Relaxed structures from a DFT study of HCl adsorbed on bare β-Si3N4(10-10)

They can include metastable forms and reference structures, such as a clean host or a free molecule. Learned potentials proposed many of the starting structures, and made any amorphous part.

A slab (ClH13N48Si36), relaxed in r2SCAN+rVV10 with the first 48 atoms held:
98
Lattice="11.5584 0 0 -1.5723 11.451 0 0 0 23" pbc="T T F"
H 10.957 0.417 5
H 8.768 2.325 5
H 6.58 4.234 5
H 4.391 6.143 5
H 2.203 8.051 5
H 0.014 9.96 5
H 4.838 0.961 6.159
H 2.649 2.869 6.159
H 0.461 4.778 6.159
H 9.831 6.686 6.159
H 7.642 8.595 6.159
H 5.454 10.504 6.159
Si 10.872 0.317 6.477
Si 8.683 2.225 6.477
Si 6.495 4.134 6.477
Si 4.306 6.042 6.477
Si 2.118 7.951 6.477
Si -0.071 9.859 6.477
N 5.232 0.477 6.955
N 9.247 0.663 6.975
N 3.044 2.386 6.955
N 7.058 2.571 6.975
N 0.855 4.294 6.955
N 4.87 4.48 6.975
N 10.225 6.203 6.955
N 2.681 6.388 6.975
N 8.037 8.111 6.955
N 0.493 8.297 6.975
N 5.848 10.02 6.955
N 9.863 10.205 6.975
N 0.355 1.511 7.179
N 9.725 3.42 7.179
N 7.536 5.328 7.179
N 5.348 7.237 7.179
N 3.159 9.145 7.179
N 0.971 11.054 7.179
Si 1.998 1.187 7.629
Si -0.191 3.095 7.629
Si 9.18 5.003 7.629
Si 6.991 6.912 7.629
Si 4.803 8.82 7.629
Si 2.614 10.729 7.629
Si 6.138 1.516 7.997
Si 3.95 3.425 7.997
Si 1.761 5.333 7.997
Si -0.427 7.242 7.997
Si 8.943 9.15 7.997
Si 6.754 11.059 7.997
N 7.267 0.596 8.913
N 5.067 2.518 8.912
N 2.913 4.439 8.906
N 0.706 6.354 8.908
N 10.077 8.239 8.906
N 7.841 10.112 8.924
N -0.016 3.278 9.334
N 7.15 7.074 9.362
N 4.798 8.795 9.446
N 2.761 10.872 9.36
N 1.963 1.127 9.467
N 9.166 4.979 9.45
Si 6.22 8.155 10.326
Si 3.437 0.551 10.393
Si 1.128 2.507 10.405
Si 10.61 4.315 10.393
Si 8.391 6.32 10.393
Si 3.99 10.161 10.381
Si 8.061 10.379 10.628
Si 7.415 0.739 10.669
Si 5.204 2.618 10.664
Si 2.98 4.532 10.655
Si 0.797 6.431 10.658
Si 10.17 8.386 10.654
Si -0.701 11.388 10.841
N 6.948 2.437 10.913
Si 8.077 3.668 10.896
N 2.561 6.249 10.924
Si 3.65 7.497 10.91
N 9.769 10.101 10.874
N 9.108 0.501 11.049
N 4.703 4.287 11.037
N 0.319 8.102 11.036
N 0.164 1.361 11.331
N 9.609 3.201 11.328
N 7.388 5.162 11.342
Si 5.772 5.483 11.312
N 7.037 9.219 11.34
Si 1.374 9.315 11.301
N 0.84 10.869 11.344
N 4.279 1.502 11.382
N 2.044 3.429 11.365
N -0.178 5.357 11.363
N 5.235 7.066 11.356
N 9.158 7.346 11.373
N 3.003 8.989 11.351
N 4.923 11.03 11.372
Si 10.111 1.642 11.835
H 6.429 9.627 12.05
Cl 9.943 1.457 13.856

A slab (ClH13N48Si36), relaxed in r2SCAN+rVV10 with the first 48 atoms held:
98
Lattice="11.5584 0 0 -1.5723 11.451 0 0 0 23" pbc="T T F"
H 10.957 0.417 5
H 8.768 2.325 5
H 6.58 4.234 5
H 4.391 6.143 5
H 2.203 8.051 5
H 0.014 9.96 5
H 4.838 0.961 6.159
H 2.649 2.869 6.159
H 0.461 4.778 6.159
H 9.831 6.686 6.159
H 7.642 8.595 6.159
H 5.454 10.504 6.159
Si 10.872 0.317 6.477
Si 8.683 2.225 6.477
Si 6.495 4.134 6.477
Si 4.306 6.042 6.477
Si 2.118 7.951 6.477
Si -0.071 9.859 6.477
N 5.232 0.477 6.955
N 9.247 0.663 6.975
N 3.044 2.386 6.955
N 7.058 2.571 6.975
N 0.855 4.294 6.955
N 4.87 4.48 6.975
N 10.225 6.203 6.955
N 2.681 6.388 6.975
N 8.037 8.111 6.955
N 0.493 8.297 6.975
N 5.848 10.02 6.955
N 9.863 10.205 6.975
N 0.355 1.511 7.179
N 9.725 3.42 7.179
N 7.536 5.328 7.179
N 5.348 7.237 7.179
N 3.159 9.145 7.179
N 0.971 11.054 7.179
Si 1.998 1.187 7.629
Si -0.191 3.095 7.629
Si 9.18 5.003 7.629
Si 6.991 6.912 7.629
Si 4.803 8.82 7.629
Si 2.614 10.729 7.629
Si 6.138 1.516 7.997
Si 3.95 3.425 7.997
Si 1.761 5.333 7.997
Si -0.427 7.242 7.997
Si 8.943 9.15 7.997
Si 6.754 11.059 7.997
N 7.263 0.599 8.922
N 5.076 2.53 8.905
N 2.896 4.428 8.922
N 0.686 6.325 8.921
N 10.069 8.229 8.908
N 7.878 10.158 8.92
N 2.804 10.896 9.345
N 1.993 1.134 9.45
N -0.046 3.22 9.356
N 7.109 7.044 9.366
N 4.887 8.893 9.385
N 9.123 4.922 9.475
Si 6.205 8.195 10.348
Si 3.93 10.04 10.308
Si 3.433 0.489 10.405
Si 1.184 2.471 10.377
Si 10.633 4.339 10.392
Si 8.355 6.346 10.401
Si 7.399 0.78 10.627
Si 5.19 2.614 10.651
Si 2.96 4.505 10.68
Si 0.769 6.466 10.689
Si 10.214 8.36 10.668
Si 7.999 10.226 10.67
Si 8.072 3.721 10.801
N 6.958 2.456 10.883
N 9.741 10.057 10.921
Si -0.684 11.282 10.885
N 4.688 4.268 11.041
N 2.506 6.186 11.022
N 0.347 8.12 11.04
N 9.058 0.444 11.075
Si 3.566 7.422 11.168
N 0.188 1.311 11.33
Si 10.139 1.652 11.313
N 9.594 3.206 11.337
N 7.371 5.164 11.347
Si 5.755 5.48 11.265
N 5.188 7.04 11.337
N 0.856 10.824 11.329
N 4.861 11.039 11.328
N 4.316 1.457 11.359
N 2.052 3.373 11.388
N -0.164 5.337 11.387
N 9.209 7.294 11.372
N 2.998 8.967 11.356
N 6.973 9.182 11.385
Si 1.331 9.255 11.821
H 5.332 10.514 12.06
Cl 1.252 9.073 13.85
